Relaxed structures: Ba2YMoO6

In Ba2YMoO6, one Mo atom in 4 was replaced by Sn or W. All runs used one cell of 40 atoms, in which the atoms and the lattice relaxed.

Ba2YMoO6 (Fm-3m), relaxed in HSE06:
{"group": "Fm-3m", "cell": {"a": 8.361}, "sites": [["Ba", "8c", 0.25, 0.25, 0.25], ["Mo", "4b", 0, 0, 0.5], ["O", "24e", 0, 0, 0.2666], ["Y", "4a", 0, 0, 0]]}

Ba2YMoO6 (Fm-3m), relaxed in HISS:
{"group": "Fm-3m", "cell": {"a": 8.334}, "sites": [["Ba", "8c", 0.25, 0.25, 0.25], ["Mo", "4b", 0, 0, 0.5], ["O", "24e", 0, 0, 0.2671], ["Y", "4a", 0, 0, 0]]}

Sn substituting for Mo in Ba2YMoO6 (Fm-3m), 1 in 4, relaxed in r2SCAN:
{"group": "Pm-3m", "cell": {"a": 8.421}, "sites": [["Ba", "8g", 0.2519, 0.2519, 0.2519], ["Mo", "3d", 0, 0, 0.5], ["O", "6e", 0, 0, 0.2664], ["O", "6f", 0.2562, 0.5, 0.5], ["O", "12h", 0, 0.2311, 0.5], ["Sn", "1b", 0.5, 0.5, 0.5], ["Y", "1a", 0, 0, 0], ["Y", "3c", 0, 0.5, 0.5]]}

Sn substituting for Mo in Ba2YMoO6 (Fm-3m), 1 in 4, relaxed in PBEsol:
{"group": "Pm-3m", "cell": {"a": 8.371}, "sites": [["Ba", "8g", 0.2516, 0.2516, 0.2516], ["Mo", "3d", 0, 0, 0.5], ["O", "6e", 0, 0, 0.2659], ["O", "6f", 0.2553, 0.5, 0.5], ["O", "12h", 0, 0.2318, 0.5], ["Sn", "1b", 0.5, 0.5, 0.5], ["Y", "1a", 0, 0, 0], ["Y", "3c", 0, 0.5, 0.5]]}

Sn substituting for Mo in Ba2YMoO6 (Fm-3m), 1 in 4, relaxed in HSE06:
{"group": "Pm-3m", "cell": {"a": 8.394}, "sites": [["Ba", "8g", 0.2519, 0.2519, 0.2519], ["Mo", "3d", 0, 0, 0.5], ["O", "6e", 0, 0, 0.2671], ["O", "6f", 0.2561, 0.5, 0.5], ["O", "12h", 0, 0.2303, 0.5], ["Sn", "1b", 0.5, 0.5, 0.5], ["Y", "1a", 0, 0, 0], ["Y", "3c", 0, 0.5, 0.5]]}

Sn substituting for Mo in Ba2YMoO6 (Fm-3m), 1 in 4, relaxed in HISS:
{"group": "Pm-3m", "cell": {"a": 8.364}, "sites": [["Ba", "8g", 0.2522, 0.2522, 0.2522], ["Mo", "3d", 0, 0, 0.5], ["O", "6e", 0, 0, 0.2676], ["O", "6f", 0.2568, 0.5, 0.5], ["O", "12h", 0, 0.2299, 0.5], ["Sn", "1b", 0.5, 0.5, 0.5], ["Y", "1a", 0, 0, 0], ["Y", "3c", 0, 0.5, 0.5]]}

W substituting for Mo in Ba2YMoO6 (Fm-3m), 1 in 4, relaxed in r2SCAN:
{"group": "Pm-3m", "cell": {"a": 8.396}, "sites": [["Ba", "8g", 0.2472, 0.2472, 0.2472], ["Mo", "3d", 0, 0, 0.5], ["O", "6e", 0, 0, 0.2649], ["O", "6f", 0.2687, 0.5, 0.5], ["O", "12h", 0, 0.2349, 0.5], ["W", "1b", 0.5, 0.5, 0.5], ["Y", "1a", 0, 0, 0], ["Y", "3c", 0, 0.5, 0.5]]}

W substituting for Mo in Ba2YMoO6 (Fm-3m), 1 in 4, relaxed in PBEsol:
{"group": "Pm-3m", "cell": {"a": 8.343}, "sites": [["Ba", "8g", 0.2473, 0.2473, 0.2473], ["Mo", "3d", 0, 0, 0.5], ["O", "6e", 0, 0, 0.2646], ["O", "6f", 0.2674, 0.5, 0.5], ["O", "12h", 0, 0.2351, 0.5], ["W", "1b", 0.5, 0.5, 0.5], ["Y", "1a", 0, 0, 0], ["Y", "3c", 0, 0.5, 0.5]]}

W substituting for Mo in Ba2YMoO6 (Fm-3m), 1 in 4, relaxed in HSE06:
{"group": "Pm-3m", "cell": {"a": 8.369}, "sites": [["Ba", "8g", 0.2454, 0.2454, 0.2454], ["Mo", "3d", 0, 0, 0.5], ["O", "6e", 0, 0, 0.2647], ["O", "6f", 0.2695, 0.5, 0.5], ["O", "12h", 0, 0.234, 0.5], ["W", "1b", 0.5, 0.5, 0.5], ["Y", "1a", 0, 0, 0], ["Y", "3c", 0, 0.5, 0.5]]}

W substituting for Mo in Ba2YMoO6 (Fm-3m), 1 in 4, relaxed in HISS:
{"group": "Pm-3m", "cell": {"a": 8.344}, "sites": [["Ba", "8g", 0.245, 0.245, 0.245], ["Mo", "3d", 0, 0, 0.5], ["O", "6e", 0, 0, 0.2646], ["O", "6f", 0.2703, 0.5, 0.5], ["O", "12h", 0, 0.2337, 0.5], ["W", "1b", 0.5, 0.5, 0.5], ["Y", "1a", 0, 0, 0], ["Y", "3c", 0, 0.5, 0.5]]}
